Relaxed structures: Fm-3m KH(100) on P4mm PbTiO3(100)

1 cell of KH(100) on 1 of PbTiO3(100), with [01-1] along [010]; the film is strained by +3.9% and −2.0% in the plane and −0.1% along its normal. The learned potential PET-MAD placed the film on the substrate, for up to three pairs of terminations. DFT then relaxed up to 6 Å on each side of the interface, with the rest of the substrate held and the rest of the film rigid, and the same atoms of each slab alone.

The interface (7 H, 7 K, 15 O, 5 Pb and 5 Ti atoms), relaxed in r2SCAN+rVV10:
39
Lattice="3.8953 0 0 0 4.1329 0 0 0 50.4" pbc="T T F"
O 1.945 2.581 7.141
Pb 0.01 3.959 7.152
O 1.941 0.439 9.001
Ti 1.952 2.214 8.988
O 3.893 2.579 9.02
O 1.944 2.558 10.992
Pb 0.008 4.118 11.016
O 1.948 0.443 12.926
Ti 1.948 2.231 12.926
O 0 2.542 12.926
Pb 0 0.016 14.874
O 1.948 2.542 14.874
O 1.948 0.443 16.822
Ti 1.948 2.231 16.822
O 0 2.542 16.822
Pb 0 0.016 18.769
O 1.948 2.542 18.769
O 1.948 0.454 20.71
Ti 1.95 2.226 20.703
O 0 2.548 20.713
O 1.946 2.555 22.655
Pb 0.009 4.132 22.696
O 1.952 0.445 24.637
Ti 1.965 2.21 24.565
O 3.894 2.473 24.632
K 0.008 0.278 26.49
H 1.95 2.411 26.505
H 0.009 0.293 29.297
K 1.956 2.358 29.277
K 0.008 0.292 32.071
H 1.955 2.359 32.071
H 0.008 0.292 34.878
K 1.955 2.359 34.878
K 0.008 0.292 37.685
H 1.955 2.359 37.685
H 0.006 0.294 40.49
K 1.965 2.366 40.486
H 1.95 2.357 43.246
K 0.008 0.292 43.292

The strained slab of Fm-3m KH(100) alone (7 H and 7 K atoms), relaxed in r2SCAN+rVV10:
14
Lattice="3.8953 0 0 0 4.1329 0 0 0 30.24" pbc="T T F"
K 3.866 0.297 6.709
H 1.923 2.361 6.758
H 3.892 0.3 9.522
K 1.95 2.364 9.533
K 0.008 0.293 12.309
H 1.956 2.359 12.309
H 0.008 0.293 15.117
K 1.956 2.359 15.117
K 0.008 0.293 17.924
H 1.956 2.359 17.924
H 0.007 0.295 20.729
K 1.966 2.367 20.725
K 0.008 0.292 23.531
H 1.951 2.357 23.485

The interface (7 H, 7 K, 15 O, 5 Pb and 5 Ti atoms), relaxed in r2SCAN+rVV10:
39
Lattice="3.8953 0 0 0 4.1329 0 0 0 50.4" pbc="T T F"
O 0.003 2.51 6.774
O 1.948 0.468 6.884
Ti 1.946 2.236 6.963
Pb 0 0.076 8.627
O 1.948 2.512 8.772
O 1.946 0.462 10.738
O 0.001 2.549 10.735
Ti 1.941 2.227 10.758
Pb 0 0.016 12.671
O 1.948 2.542 12.671
O 1.948 0.443 14.619
Ti 1.948 2.231 14.619
O 0 2.542 14.619
Pb 0 0.016 16.566
O 1.948 2.542 16.566
O 1.948 0.443 18.514
Ti 1.948 2.231 18.514
O 0 2.542 18.514
Pb 0.001 0.005 20.435
O 1.948 2.553 20.451
O 1.948 0.447 22.405
Ti 1.95 2.222 22.425
O 0.001 2.554 22.41
O 1.948 2.6 24.323
Pb 0.003 4.008 24.288
K 1.953 1.713 26.817
H 0.004 3.71 26.875
H 1.945 1.705 29.632
K 3.888 3.772 29.642
K 1.981 1.703 32.42
H 0.033 3.77 32.42
H 1.981 1.703 35.227
K 0.033 3.77 35.227
K 1.981 1.703 38.034
H 0.033 3.77 38.034
H 1.98 1.705 40.839
K 0.043 3.777 40.835
K 1.981 1.703 43.641
H 0.028 3.768 43.595
